Relaxed structures from a DFT study of an O vacancy near the interface of SiO2 on Si(001) (model 3)

They can include metastable forms and reference structures, such as a clean host or a free molecule. Learned potentials proposed many of the starting structures, and made any amorphous part.

A periodic cell (H12O137Si266, charge +2), relaxed in HSE06:
415
Lattice="10.8886 10.8886 0 -10.8886 10.8886 0 0.5359 0.1607 30.0152" pbc="T T T"
O -8.088 8.23 0.152
O 2.82 8.198 0.199
O -2.596 13.633 0.237
O -2.573 2.747 0.292
Si -6.946 9.329 0.64
Si 1.643 18.046 0.614
Si 1.67 7.106 0.657
Si -1.704 9.094 0.745
Si 3.917 9.331 0.689
Si -9.591 12.169 0.712
Si 1.331 12.152 0.712
Si -6.525 14.949 0.723
Si 4.429 15.059 0.7
Si -3.412 7.386 0.795
Si 9.145 9.14 0.756
Si -3.631 12.462 0.784
Si 7.227 12.528 0.841
Si -1.519 14.753 0.78
Si -3.44 18.299 0.81
Si -1.446 3.796 0.882
Si 2.803 5.401 1.902
Si -5.295 8.227 1.948
Si 2.823 16.36 1.859
Si -2.557 5.536 2.015
Si 0.101 8.213 2.013
Si 5.568 8.22 1.979
Si -8.055 10.928 1.986
Si 2.83 10.931 2.035
Si -2.595 16.435 2.016
Si 0.074 19.125 1.993
Si -2.552 10.857 2.076
Si 8.281 10.872 2.106
Si -5.206 13.633 2.102
Si 0.066 13.584 2.061
Si 5.666 13.704 2.135
Si 0.045 2.596 2.188
Si 1.474 4.07 3.349
Si -6.661 6.803 3.275
Si 4.217 6.762 3.287
Si 1.49 15.004 3.297
Si -1.165 6.799 3.411
Si -9.432 9.583 3.362
Si -4.024 9.59 3.397
Si 1.452 9.579 3.386
Si 6.841 9.578 3.425
Si -1.226 12.221 3.45
Si -6.662 12.264 3.359
Si 4.229 12.29 3.371
Si -3.923 15.061 3.428
Si -1.175 17.693 3.396
Si -3.901 4.199 3.45
Si 9.622 12.16 3.537
Si -5.341 5.501 4.744
Si -8.036 8.172 4.652
Si -2.607 8.187 4.695
Si 2.851 8.156 4.659
Si -8.033 13.624 4.714
Si -2.581 13.636 4.746
Si 2.84 13.65 4.696
Si 0.168 16.328 4.737
Si -5.34 16.366 4.75
Si -2.612 19.067 4.706
Si -2.598 2.747 4.783
Si 0.161 5.427 4.76
Si -5.341 10.927 4.772
Si 0.134 10.898 4.799
Si 5.535 10.937 4.789
Si 0.138 21.741 4.83
Si -1.208 4.078 6.117
Si -3.961 6.849 6.087
Si 1.521 6.812 6.075
Si -6.704 9.526 6.067
Si -1.26 9.53 6.095
Si 4.176 9.52 6.074
Si -9.387 12.263 6.101
Si -3.959 12.288 6.099
Si 1.498 12.283 6.092
Si 6.915 12.287 6.127
Si -6.683 14.983 6.09
Si -1.202 14.969 6.095
Si 4.199 15 6.076
Si -3.959 17.716 6.092
Si 1.523 17.706 6.065
Si -1.258 20.386 6.122
Si -2.599 5.453 7.423
Si -5.332 8.196 7.445
Si 0.124 8.161 7.417
Si 5.558 8.186 7.445
Si -8.045 10.884 7.442
Si 2.832 10.892 7.436
Si -5.317 13.634 7.45
Si -2.588 16.328 7.427
Si 0.131 19.027 7.438
Si 0.14 2.714 7.473
Si 2.859 5.457 7.458
Si -2.606 10.907 7.452
Si 8.284 10.898 7.46
Si 0.135 13.612 7.471
Si 5.549 13.645 7.452
Si 2.857 16.352 7.454
Si 1.505 4.078 8.807
Si -1.228 6.798 8.774
Si 4.218 6.817 8.822
Si 1.464 9.527 8.786
Si 6.91 9.546 8.81
Si -3.98 9.556 8.805
Si 9.653 12.246 8.826
Si -6.68 12.258 8.776
Si -1.241 12.25 8.826
Si 4.19 12.265 8.777
Si -3.941 14.977 8.805
Si 1.502 14.973 8.806
Si 6.936 14.991 8.794
Si -1.22 17.665 8.791
Si 4.219 17.712 8.817
Si 1.478 20.405 8.789
Si 0.123 5.428 10.133
Si -2.607 8.155 10.109
Si 5.537 10.931 10.144
Si -2.603 19.029 10.112
Si 2.827 8.182 10.158
Si -5.344 10.927 10.157
Si 0.119 10.871 10.169
Si -8.012 13.607 10.157
Si -2.604 13.613 10.192
Si 2.86 13.612 10.166
Si 8.279 13.624 10.166
Si -5.295 16.332 10.164
Si 0.134 16.307 10.161
Si 5.592 16.346 10.16
Si 2.837 19.067 10.169
Si 0.132 21.754 10.161
Si -1.228 4.088 11.514
Si -3.929 6.809 11.514
Si 1.483 6.767 11.492
Si -1.274 9.491 11.484
Si -6.7 9.574 11.511
Si 4.173 9.584 11.497
Si -9.367 12.228 11.492
Si 1.5 12.235 11.506
Si -4.012 12.275 11.546
Si 6.875 12.29 11.517
Si -6.644 14.964 11.523
Si -1.216 14.962 11.541
Si 4.244 14.975 11.511
Si -3.931 17.685 11.517
Si 1.505 17.652 11.512
Si -1.256 20.37 11.47
Si 0.156 2.694 12.809
Si 0.054 8.073 12.812
Si -5.314 8.204 12.804
Si 5.558 8.204 12.777
Si -2.675 10.833 12.816
Si 8.223 10.842 12.761
Si 0.076 18.969 12.819
Si -2.578 5.443 12.898
Si 2.88 5.43 12.856
Si -8.043 10.907 12.928
Si 2.834 10.914 12.925
Si 0.155 13.578 12.865
Si -2.575 16.321 12.906
Si 2.912 16.323 12.88
Si -5.332 13.646 12.979
Si 5.561 13.664 12.954
Si 9.614 12.184 14.028
Si 1.408 9.428 14.098
Si -1.303 12.191 14.094
Si 1.44 20.312 14.119
Si 1.527 4.032 14.184
Si 4.234 6.879 14.153
Si -4.007 9.501 14.244
Si 6.882 9.524 14.174
Si 1.571 14.918 14.209
Si 4.289 17.751 14.193
Si -1.24 6.771 14.31
Si 4.195 12.3 14.327
Si -3.923 15.021 14.331
Si 6.97 15.029 14.318
Si -1.221 17.653 14.298
Si -6.698 12.274 14.359
Si -0.017 10.722 15.392
Si 10.882 10.738 15.367
Si 2.784 8.164 15.488
Si 8.394 13.54 15.482
Si 2.828 19.042 15.502
Si 0.192 5.356 15.564
Si -5.122 5.723 15.649
Si 5.707 5.731 15.584
Si -2.644 8.16 15.638
Si 8.252 8.197 15.554
Si 5.593 10.906 15.586
Si -2.524 13.551 15.57
Si 0.224 16.253 15.562
Si 2.986 2.931 15.704
Si -5.321 10.873 15.66
Si 3.061 13.843 15.74
O 1.034 0.843 16.146
O 1.075 11.696 16.129
Si -0.791 3.611 16.775
Si 4.137 4.604 16.782
Si 3.988 9.678 16.775
Si 7.268 12.02 16.848
Si -0.731 14.493 16.762
Si 1.75 6.55 16.855
Si -6.873 9.592 16.888
Si -1.507 9.721 16.902
Si 9.381 9.735 16.854
Si -3.65 11.989 16.931
Si 4.223 15.489 16.878
Si 1.804 17.424 16.851
Si 6.832 7.17 17.098
O 2.322 2.592 17.223
Si 0.858 12.855 17.232
O 2.368 13.449 17.228
Si 0.815 1.978 17.277
Si -3.963 7.066 17.257
O 2.967 5.583 17.385
O -2.548 10.888 17.439
O 8.331 10.884 17.389
O 3.014 16.474 17.41
H 3.105 10.607 17.528
H -7.772 10.517 17.631
H -1.244 4.024 18.115
O 6.731 12.872 18.125
O -5.993 14.796 18.081
O 1.027 7.17 18.174
O -0.935 8.955 18.235
H -1.031 14.876 18.158
O 4.992 14.885 18.183
O 1.08 18.086 18.154
O -0.901 19.866 18.182
Si 5.302 8.559 18.267
O -4.232 12.789 18.285
O -3.342 15.257 18.341
Si -5.466 8.507 18.363
O 0.391 1.209 18.64
O 0.36 12.127 18.59
Si -4.594 14.302 18.637
Si -2.899 16.808 18.734
O -1.356 17.298 18.762
Si 6.279 14.219 18.884
Si -0.286 18.53 18.861
O -3.375 4.39 18.981
O -1.351 6.405 19.007
Si -0.296 7.646 18.954
Si -2.924 5.957 19.161
O 5.934 9.744 19.226
O -4.807 9.809 19.168
O 4.537 7.527 19.305
O -6.057 7.548 19.569
Si 0.065 1.114 20.21
Si 0.078 12.125 20.169
O 5.817 13.761 20.35
O -3.262 16.684 20.344
O 0.183 8.116 20.429
O -4.939 14.475 20.363
O 0.079 18.874 20.401
O -5.949 11.893 20.473
O 9.35 11.985 20.515
O -1.517 12.054 20.525
Si -5.148 10.466 20.6
O -3.204 6.261 20.745
Si 5.638 10.215 20.75
O 0.735 10.765 20.776
O 0.674 13.498 20.75
O 0.647 21.486 20.802
O 0.766 2.405 20.868
Si 4.483 7.455 20.912
O 4.59 11.442 20.909
O -7.536 13.921 20.932
Si -6.083 13.331 21.146
O 3.264 13.702 21.052
Si -6.278 7.784 21.157
Si -4.381 15.971 21.219
Si 4.708 13.033 21.259
O 5.334 6.135 21.381
O 2.989 7.154 21.437
O -6.04 9.384 21.426
Si 0.092 9.409 21.392
O 6.997 10.82 21.356
O -3.794 10.868 21.354
Si -0.087 20.15 21.372
O 5.079 8.857 21.497
O 9.221 9.561 21.507
O 1.728 15.83 21.485
O 3.112 18.188 21.534
O 1.582 4.829 21.581
Si 8.563 11.034 21.58
Si -2.236 11.102 21.628
Si 1.834 14.195 21.622
Si 1.885 3.232 21.655
O -1.488 9.678 21.653
O -5.272 6.919 22.073
Si -3.869 6.124 22.216
Si 2.336 6.016 22.385
Si 2.476 16.957 22.37
O -3.893 15.333 22.604
O -4.03 4.563 22.67
O -5.569 13.372 22.661
O 0.826 9.126 22.796
O 5.233 13.289 22.77
O 0.446 19.837 22.855
O 8.794 11.679 23.033
O 1.917 2.627 23.144
O -2.105 11.805 23.07
O 1.563 13.7 23.131
O 3.653 16.157 23.139
O 3.547 5.291 23.182
O -3.034 6.89 23.375
O 1.371 6.671 23.481
O 1.525 17.582 23.527
Si -4.641 14.293 23.631
Si 6.205 14.28 23.6
H 2.168 3.165 23.898
H 2.008 14.131 23.865
Si 0.731 8.061 24.001
Si 0.884 18.94 24.098
O -0.79 7.771 24.382
O 7.259 13.318 24.373
Si -2.745 12.019 24.52
Si 8.224 12.021 24.491
O -3.639 13.377 24.47
Si 4.01 5.119 24.707
Si -2.23 7.183 24.744
O 5.334 15.042 24.739
O -5.524 15.129 24.67
Si 4.013 15.954 24.691
O -3.651 10.745 24.945
O -0.373 18.451 25.024
O 7.523 10.658 25.077
O 1.796 19.822 25.069
O 1.513 8.61 25.287
O 2.731 15.153 25.302
O 2.812 4.276 25.392
O 4.286 6.554 25.363
O 9.477 12.401 25.423
O 4.201 17.378 25.406
O -1.525 12.286 25.542
O -2.098 5.78 25.552
O -2.92 8.31 25.693
O -2.324 16.734 25.712
O 5.924 8.619 25.797
O -5.424 8.813 25.774
H 2.885 10.669 25.82
Si -3.967 9.512 25.962
Si -1.506 18.111 26.05
O 0.787 13.585 26.145
O 0.826 2.745 26.177
Si 7.201 9.536 26.194
H -7.783 10.725 26.256
Si 4.795 7.639 26.448
O 8.472 8.48 26.4
Si 2.304 9.458 26.412
Si -6.272 7.62 26.486
Si -8.56 9.508 26.495
Si -0.654 2.248 26.63
Si 1.998 14.55 26.599
Si 2.093 3.6 26.675
Si -0.65 13.035 26.652
O 3.53 8.509 26.949
O -1.486 3.584 27.024
Si -1.859 5.166 27.03
O -1.467 14.424 27.033
O -7.608 8.317 27.088
Si -2.05 15.892 27.088
O -3.923 10.169 27.447
O -7.735 13.492 27.363
O 3.07 13.71 27.436
O -5.588 15.024 27.485
O 5.336 15.081 27.49
O 1.419 15.806 27.452
O -0.843 17.162 27.478
O 1.078 20.747 27.478
O 5.508 6.794 27.642
O -5.407 6.855 27.624
O 1.269 9.907 27.582
O 6.926 10.295 27.577
O 1.698 4.781 27.683
O -0.642 6.01 27.708
O -0.481 1.14 27.807
O -5.484 12.32 27.751
O 5.255 12.375 27.798
O -3.22 5.352 27.869
O -0.412 11.99 27.853
Si -6.299 13.673 28.067
Si 4.546 13.796 28.087
O -3.277 16.059 28.065
Si -4.79 5.459 28.178
Si -4.883 16.275 28.243
Si 11.078 10.733 28.532
Si -4.711 11.105 28.511
Si 0.495 16.592 28.489
Si 0.615 5.533 28.616
Si 0.255 10.681 28.582
Si 6.072 11.214 28.592
O -0.869 9.668 29.168
O 9.968 9.736 29.183
O 1.401 6.743 29.332
O -5.776 10.19 29.311
O 1.327 17.708 29.258
H -3.148 7.296 29.378
O 5.053 10.241 29.374
O -0.32 15.591 29.423
H -3.191 18.189 29.394
O -3.66 11.82 29.493
O 7.107 11.959 29.559
O -6.456 13.958 29.648
O 0.032 4.475 29.671
H 2.431 13.172 29.69
O 4.4 14.084 29.667
H 2.359 2.428 29.784
O -9.828 11.216 29.793
O -5.172 16.221 29.822
O 5.848 16.256 29.779
O 1.008 11.177 29.912

A periodic cell (H12O137Si266, charge +1, net moment 1 μB), relaxed in HSE06:
415
Lattice="10.8886 10.8886 0 -10.8886 10.8886 0 0.5359 0.1607 30.0152" pbc="T T T"
O -8.053 8.196 0.187
O 2.826 8.191 0.194
O -2.562 2.721 0.297
O -2.543 13.595 0.279
Si 1.674 7.1 0.645
Si -6.938 9.318 0.658
Si 3.937 9.315 0.674
Si -9.591 12.161 0.722
Si 1.308 12.154 0.745
Si -6.49 14.988 0.672
Si 4.413 15.031 0.663
Si 1.686 17.997 0.651
Si -3.416 7.377 0.806
Si -1.72 9.098 0.764
Si -3.618 12.455 0.793
Si 7.253 12.48 0.834
Si -3.418 18.268 0.803
Si -1.735 20.002 0.769
Si -1.441 3.781 0.877
Si -1.423 14.65 0.873
Si 2.829 5.409 1.886
Si 2.844 16.319 1.895
Si -2.556 5.52 2.011
Si -5.293 8.211 1.97
Si 0.102 8.206 2.003
Si 5.591 8.204 1.971
Si -8.055 10.918 1.994
Si 2.834 10.911 2.02
Si -2.547 16.402 1.991
Si 0.099 19.104 1.993
Si -2.567 10.843 2.109
Si 8.307 10.849 2.127
Si -5.202 13.648 2.076
Si 5.668 13.675 2.093
Si 0.061 2.602 2.194
Si 0.075 13.493 2.207
Si 1.496 4.077 3.34
Si -6.649 6.775 3.295
Si 4.233 6.759 3.285
Si -6.653 12.27 3.343
Si 1.507 14.976 3.341
Si -3.908 4.173 3.429
Si -1.162 6.79 3.404
Si -9.427 9.57 3.368
Si -4.03 9.571 3.421
Si 1.46 9.561 3.382
Si 6.849 9.565 3.43
Si 4.232 12.276 3.356
Si -3.898 15.051 3.41
Si -1.161 17.679 3.393
Si -1.242 12.149 3.536
Si 9.641 12.155 3.542
Si 2.86 8.145 4.658
Si -8.03 8.157 4.656
Si -2.601 8.169 4.705
Si -8.022 13.622 4.708
Si 2.861 13.627 4.716
Si 0.173 16.319 4.748
Si -5.32 16.353 4.738
Si -2.601 19.052 4.704
Si -2.595 2.737 4.775
Si 0.172 5.424 4.753
Si -5.325 5.477 4.751
Si 0.148 10.842 4.84
Si -5.347 10.928 4.773
Si 5.538 10.928 4.782
Si -2.589 13.623 4.765
Si 0.151 21.733 4.836
Si -1.203 4.073 6.107
Si -3.952 6.83 6.093
Si 1.527 6.805 6.076
Si -6.705 9.521 6.067
Si -1.256 9.492 6.124
Si 4.179 9.515 6.072
Si -9.377 12.261 6.1
Si -3.966 12.28 6.112
Si 1.505 12.263 6.103
Si 6.918 12.278 6.122
Si -6.67 14.979 6.084
Si -1.202 14.961 6.1
Si 4.213 14.985 6.089
Si -3.952 17.708 6.09
Si 1.526 17.699 6.074
Si -1.253 20.378 6.12
Si -2.588 5.443 7.428
Si 0.132 8.137 7.438
Si -5.328 8.189 7.44
Si 5.562 8.18 7.44
Si -8.042 10.88 7.444
Si 2.838 10.88 7.445
Si -2.586 16.322 7.43
Si 0.134 19.024 7.441
Si 0.143 2.711 7.467
Si 2.868 5.45 7.453
Si -2.603 10.897 7.456
Si 8.288 10.892 7.457
Si -5.319 13.63 7.458
Si 0.138 13.602 7.471
Si 5.561 13.633 7.461
Si 2.862 16.343 7.456
Si 1.508 4.075 8.803
Si -1.224 6.783 8.788
Si 4.221 6.815 8.819
Si -3.98 9.549 8.806
Si 1.467 9.52 8.793
Si 6.91 9.543 8.806
Si -1.24 12.246 8.826
Si 9.654 12.244 8.822
Si -6.682 12.255 8.78
Si 4.194 12.258 8.781
Si -3.941 14.975 8.808
Si 1.502 14.967 8.806
Si 6.943 14.985 8.798
Si -1.22 17.662 8.792
Si 4.221 17.71 8.815
Si 1.477 20.405 8.791
Si 0.129 5.418 10.141
Si -2.605 8.151 10.11
Si 5.539 10.926 10.145
Si -2.604 19.028 10.11
Si 2.831 8.178 10.162
Si -5.343 10.924 10.156
Si 0.121 10.869 10.169
Si -8.014 13.607 10.158
Si -2.602 13.611 10.191
Si 2.861 13.609 10.165
Si 8.283 13.62 10.17
Si -5.294 16.333 10.163
Si 0.135 16.305 10.159
Si 5.595 16.345 10.158
Si 2.838 19.065 10.168
Si 0.132 21.756 10.16
Si -1.227 4.086 11.519
Si -3.931 6.812 11.513
Si 1.485 6.767 11.495
Si -1.275 9.495 11.482
Si 9.629 9.484 11.465
Si -6.703 9.575 11.511
Si 4.174 9.584 11.501
Si -9.37 12.231 11.492
Si 1.499 12.235 11.507
Si -4.014 12.277 11.542
Si 6.871 12.291 11.516
Si -6.646 14.968 11.521
Si -1.216 14.964 11.541
Si 4.241 14.977 11.507
Si -3.933 17.688 11.517
Si 1.503 17.652 11.509
Si 0.156 2.697 12.812
Si 0.054 8.079 12.809
Si -5.317 8.207 12.803
Si 5.557 8.206 12.781
Si -2.678 10.836 12.812
Si 8.217 10.842 12.756
Si 0.074 18.973 12.812
Si -2.581 5.448 12.896
Si 2.883 5.435 12.858
Si -8.045 10.911 12.926
Si 2.833 10.917 12.926
Si 0.155 13.58 12.865
Si -2.577 16.326 12.905
Si 2.909 16.323 12.877
Si -5.333 13.652 12.974
Si 5.555 13.667 12.951
Si 9.603 12.188 14.018
Si 1.407 9.431 14.099
Si -1.309 12.196 14.089
Si 1.434 20.318 14.113
Si 1.525 4.043 14.182
Si 4.234 6.885 14.16
Si -4.013 9.51 14.24
Si 6.879 9.53 14.176
Si 1.569 14.921 14.21
Si 4.283 17.755 14.189
Si -1.247 6.786 14.303
Si 4.188 12.308 14.33
Si -3.927 15.028 14.329
Si 6.958 15.039 14.311
Si -1.225 17.665 14.293
Si -6.701 12.285 14.354
Si -0.022 10.728 15.385
Si 10.877 10.752 15.354
Si 2.785 8.173 15.494
Si 8.385 13.552 15.464
Si 2.823 19.05 15.494
Si 0.191 5.381 15.551
Si -5.134 5.729 15.649
Si 5.713 5.74 15.588
Si -2.653 8.171 15.634
Si 8.254 8.211 15.556
Si 5.591 10.918 15.586
Si -2.527 13.559 15.565
Si 0.221 16.267 15.552
Si 2.987 2.946 15.701
Si -5.325 10.887 15.655
Si 3.051 13.846 15.751
O 1.031 0.882 16.101
O 1.069 11.712 16.111
Si -0.808 3.644 16.744
Si 4.14 4.615 16.784
Si 3.991 9.688 16.779
Si 9.38 9.759 16.849
Si 7.263 12.041 16.841
Si -0.737 14.513 16.753
Si 1.796 17.438 16.846
Si 1.748 6.559 16.859
Si -6.885 9.611 16.874
Si -1.512 9.73 16.897
Si -3.652 12.001 16.93
Si 4.213 15.497 16.886
Si 6.84 7.179 17.103
Si 0.795 2.015 17.232
O 2.31 2.611 17.215
Si 0.837 12.863 17.222
O 2.351 13.451 17.237
Si -3.983 7.087 17.251
O 2.965 5.591 17.384
O -2.555 10.894 17.434
O 8.325 10.904 17.38
O 3.003 16.485 17.409
H 3.105 10.617 17.529
H -7.791 10.539 17.605
H -1.266 4.04 18.089
O 6.732 12.903 18.112
O -5.986 14.807 18.079
H -1.034 14.902 18.147
O 1.067 18.108 18.138
O 1.017 7.17 18.178
O -0.94 8.959 18.226
O 4.982 14.902 18.195
O -0.91 19.891 18.177
Si 5.306 8.566 18.271
O -4.225 12.806 18.283
Si -5.489 8.532 18.359
O -3.335 15.276 18.356
O 0.313 1.246 18.57
O 0.297 12.121 18.555
Si -4.587 14.318 18.643
Si -2.894 16.829 18.754
O -1.356 17.333 18.799
Si 6.272 14.236 18.892
Si -0.282 18.568 18.869
O -3.391 4.418 18.999
O -1.37 6.411 18.994
Si -0.311 7.648 18.95
Si -2.948 5.988 19.157
O 5.95 9.745 19.225
O -4.833 9.834 19.163
O 4.536 7.536 19.305
O -6.098 7.576 19.554
Si 0.039 12.124 20.142
Si 0.067 1.173 20.155
O 5.819 13.757 20.35
O 0.148 8.114 20.431
O -4.936 14.486 20.362
O -3.273 16.704 20.359
O 0.116 18.949 20.386
O -5.976 11.926 20.458
O 9.375 12.008 20.543
O -1.55 12.07 20.528
Si -5.186 10.493 20.595
O -3.242 6.343 20.726
O -10.157 10.681 20.701
O 0.699 10.76 20.732
O 0.672 13.485 20.7
O 0.764 2.493 20.756
Si 5.698 10.193 20.766
O 3.344 3.09 20.905
Si 4.485 7.46 20.914
O 4.667 11.426 20.955
O 3.261 13.638 21.039
Si -6.34 7.817 21.142
Si -6.105 13.363 21.138
Si -4.388 15.979 21.23
O 7.089 10.73 21.347
Si 4.723 13.025 21.274
O 5.305 6.12 21.372
O 2.985 7.2 21.44
O -6.106 9.421 21.401
Si 0.053 9.42 21.377
O -3.832 10.883 21.355
O 1.753 15.806 21.356
Si 0.07 20.241 21.359
O 1.56 4.894 21.53
O 5.123 8.839 21.502
O 3.058 18.197 21.504
Si 1.862 3.296 21.596
O -1.525 9.695 21.64
Si -2.273 11.122 21.636
Si 8.626 11.057 21.638
Si 1.832 14.183 21.573
O 9.396 9.642 21.654
O -5.32 6.978 22.063
Si -3.914 6.191 22.196
Si 2.398 16.949 22.303
Si 2.308 6.06 22.37
O -4.082 4.627 22.607
O -3.911 15.337 22.614
O -5.61 13.398 22.656
O 0.795 9.16 22.777
O 5.234 13.328 22.78
O 0.816 19.953 22.751
O 1.841 2.669 23.075
O -2.142 11.82 23.077
O 8.74 11.775 23.066
O 1.527 13.74 23.089
O 3.563 16.18 23.118
O 3.497 5.304 23.166
O -3.087 6.928 23.375
O 1.341 17.501 23.39
O 1.337 6.712 23.463
Si -4.68 14.308 23.641
Si 6.174 14.374 23.584
H 2.111 3.179 23.844
H 1.945 14.178 23.835
Si 0.64 18.855 23.923
Si 0.687 8.098 23.985
O -0.917 18.547 24.163
O -0.839 7.804 24.338
O 7.273 13.492 24.372
Si -2.77 12.041 24.539
Si 8.115 12.117 24.506
O -3.697 13.376 24.473
Si 3.942 5.124 24.697
Si -2.265 7.209 24.738
O 5.297 15.144 24.703
O -5.576 15.157 24.655
Si 3.933 15.994 24.67
Si -2.303 18.182 24.894
O -3.669 10.755 24.954
O 7.213 10.853 25.004
O 2.746 4.246 25.347
O 1.438 8.661 25.276
O 2.702 15.136 25.294
O 1.283 19.395 25.286
O 4.169 6.559 25.366
O 4.108 17.431 25.362
O -2.098 5.806 25.539
O -1.554 12.327 25.55
O 9.358 12.378 25.5
O -2.949 8.321 25.705
O -2.119 16.748 25.657
O -5.454 8.827 25.77
O 5.607 8.777 25.765
H -8.144 10.515 25.758
O 8.189 8.528 25.902
H 2.881 10.642 25.892
Si -3.999 9.524 25.969
Si 6.982 9.614 26.033
O 0.773 2.715 26.182
O 0.769 13.577 26.172
Si 2.214 9.46 26.448
Si 2.085 20.26 26.398
Si -6.347 7.65 26.458
Si 4.646 7.661 26.458
Si 2.032 14.48 26.613
Si -0.717 2.249 26.659
Si 2.047 3.582 26.652
Si -0.706 13.111 26.677
O -1.52 3.613 27.029
Si -1.894 5.194 27.024
O -7.677 8.37 27.033
O 3.342 8.426 27.032
O -1.501 14.482 27.04
Si -1.892 16.059 27.104
O -7.745 13.514 27.341
O 3.137 13.555 27.326
O -3.952 10.176 27.454
O 6.925 10.248 27.514
O -5.579 15.04 27.452
O 5.319 15.067 27.454
O 1.061 20.817 27.522
O 1.648 4.779 27.641
O 5.452 6.825 27.593
O -5.499 6.852 27.593
O 1.158 9.941 27.579
O 1.62 15.684 27.592
O -0.682 6.027 27.732
O -3.272 5.401 27.831
O -5.503 12.332 27.769
O 5.353 12.369 27.806
O -0.704 16.904 27.826
O -0.495 12.041 27.878
O 10.358 12.063 27.861
O -3.267 16.196 27.925
Si -6.304 13.706 28.042
Si 4.566 13.754 28.045
Si 6.041 16.357 28.139
Si -4.848 16.316 28.164
Si -4.723 11.119 28.524
Si 0.593 5.529 28.605
Si 0.179 10.74 28.592
Si 11.03 10.755 28.565
Si 6.127 11.166 28.571
Si 0.612 16.399 28.625
O -0.926 9.714 29.198
O 9.929 9.752 29.21
O 1.398 6.724 29.329
O -5.772 10.196 29.339
O 1.426 17.589 29.342
H -3.163 7.29 29.391
O 5.08 10.221 29.361
H -3.176 18.19 29.388
O -3.658 11.822 29.502
O 7.183 11.859 29.559
O -6.474 14.003 29.622
O 4.377 14.07 29.62
O 0.028 4.461 29.662
O 0.091 15.302 29.677
O 5.806 16.253 29.744
H 2.38 2.394 29.778
O -9.889 11.229 29.844
H 2.395 13.237 29.769
O -5.13 16.236 29.758
O 0.977 11.214 29.908
